Relaxed structures: LaAgCdSb2

Shear strain was applied to LaAgCdSb2 between [11-20] and [1-100]. The strain is the decrease of the right angle between them, in hundredths of a radian. Only the atoms relaxed in the strained cells.

LaAgCdSb2 (P3m1), relaxed in rev-vdW-DF2 (VASP):
{"group": "P3m1", "cell": {"a": 4.688, "c": 7.452}, "sites": [["Ag", "1b", "1/3", "2/3", 0.3345], ["Cd", "1c", "2/3", "1/3", 0.6132], ["La", "1a", 0, 0, 0.9991], ["Sb", "1b", "1/3", "2/3", 0.7471], ["Sb", "1c", "2/3", "1/3", 0.2293]]}

LaAgCdSb2 (P3m1), +1.5% shear strain between [11-20] and [1-100], relaxed in HSE06 (our DFT code):
5
Lattice="2.3766 4.0812 0 2.3156 -4.046 0 0 0 -7.528" pbc="T T T"
La 0.002 0 -7.525
Sb 2.348 -1.337 -5.609
Cd 2.381 1.372 -4.592
Ag 2.309 -1.337 -2.554
Sb 2.345 1.372 -1.728

LaAgCdSb2 (P3m1), +1.5% shear strain between [11-20] and [1-100], relaxed in PBEsol (our DFT code):
5
Lattice="2.35 4.0355 0 2.2897 -4.0007 0 0 0 -7.3689" pbc="T T T"
La 0 0 -7.359
Sb 2.327 -1.322 -5.486
Cd 2.364 1.357 -4.524
Ag 2.276 -1.323 -2.475
Sb 2.312 1.357 -1.697

LaAgCdSb2 (P3m1), +1.5% shear strain between [11-20] and [1-100], relaxed in r2SCAN (our DFT code):
5
Lattice="2.3759 4.08 0 2.315 -4.0449 0 0 0 -7.5471" pbc="T T T"
La 0.002 0 -7.543
Sb 2.349 -1.336 -5.615
Cd 2.383 1.372 -4.602
Ag 2.306 -1.337 -2.557
Sb 2.343 1.372 -1.745

LaAgCdSb2 (P3m1), +1.5% shear strain between [11-20] and [1-100], relaxed in rev-vdW-DF2 (VASP):
5
Lattice="2.3747 4.0779 0 2.3138 -4.0427 0 0 0 -7.4524" pbc="T T T"
La 0 0 -7.446
Sb 2.351 -1.336 -5.568
Cd 2.388 1.371 -4.569
Ag 2.3 -1.336 -2.494
Sb 2.337 1.371 -1.709

LaAgCdSb2 (P3m1), +3% shear strain between [11-20] and [1-100], relaxed in HSE06 (our DFT code):
5
Lattice="2.4071 4.0988 0 2.2852 -4.0284 0 0 0 -7.528" pbc="T T T"
La 0.004 0 -7.524
Sb 2.349 -1.319 -5.608
Cd 2.415 1.39 -4.591
Ag 2.273 -1.32 -2.556
Sb 2.344 1.39 -1.727

LaAgCdSb2 (P3m1), +3% shear strain between [11-20] and [1-100], relaxed in PBEsol (our DFT code):
5
Lattice="2.3801 4.0529 0 2.2596 -3.9833 0 0 0 -7.3689" pbc="T T T"
La 0.001 0 -7.359
Sb 2.334 -1.303 -5.486
Cd 2.407 1.376 -4.522
Ag 2.232 -1.306 -2.478
Sb 2.305 1.373 -1.696

LaAgCdSb2 (P3m1), +3% shear strain between [11-20] and [1-100], relaxed in r2SCAN (our DFT code):
5
Lattice="2.4064 4.0976 0 2.2845 -4.0273 0 0 0 -7.5471" pbc="T T T"
La 0.003 0 -7.543
Sb 2.352 -1.318 -5.615
Cd 2.421 1.39 -4.6
Ag 2.266 -1.32 -2.56
Sb 2.34 1.389 -1.745

LaAgCdSb2 (P3m1), +3% shear strain between [11-20] and [1-100], relaxed in rev-vdW-DF2 (VASP):
5
Lattice="2.4051 4.0955 0 2.2833 -4.0251 0 0 0 -7.4524" pbc="T T T"
La 0.001 0 -7.445
Sb 2.358 -1.317 -5.567
Cd 2.43 1.39 -4.567
Ag 2.257 -1.32 -2.498
Sb 2.33 1.388 -1.708

LaAgCdSb2 (P3m1), +4.5% shear strain between [11-20] and [1-100], relaxed in HSE06 (our DFT code):
5
Lattice="2.4376 4.1164 0 2.2547 -4.0108 0 0 0 -7.528" pbc="T T T"
La 0.006 0 -7.524
Sb 2.35 -1.301 -5.607
Cd 2.45 1.408 -4.588
Ag 2.236 -1.304 -2.561
Sb 2.342 1.408 -1.726

LaAgCdSb2 (P3m1), +4.5% shear strain between [11-20] and [1-100], relaxed in PBEsol (our DFT code):
5
Lattice="2.4103 4.0703 0 2.2294 -3.9659 0 0 0 -7.3689" pbc="T T T"
La 0.001 -0.001 -7.358
Sb 2.341 -1.284 -5.485
Cd 2.45 1.395 -4.519
Ag 2.189 -1.291 -2.484
Sb 2.298 1.39 -1.696

LaAgCdSb2 (P3m1), +4.5% shear strain between [11-20] and [1-100], relaxed in r2SCAN (our DFT code):
5
Lattice="2.4369 4.1152 0 2.254 -4.0097 0 0 0 -7.5471" pbc="T T T"
La 0.005 0 -7.543
Sb 2.355 -1.3 -5.614
Cd 2.458 1.409 -4.597
Ag 2.227 -1.304 -2.565
Sb 2.337 1.406 -1.744

LaAgCdSb2 (P3m1), +4.5% shear strain between [11-20] and [1-100], relaxed in rev-vdW-DF2 (VASP):
5
Lattice="2.4356 4.113 0 2.2529 -4.0075 0 0 0 -7.4524" pbc="T T T"
La 0.001 -0.001 -7.445
Sb 2.365 -1.298 -5.566
Cd 2.473 1.409 -4.564
Ag 2.213 -1.304 -2.504
Sb 2.324 1.405 -1.707
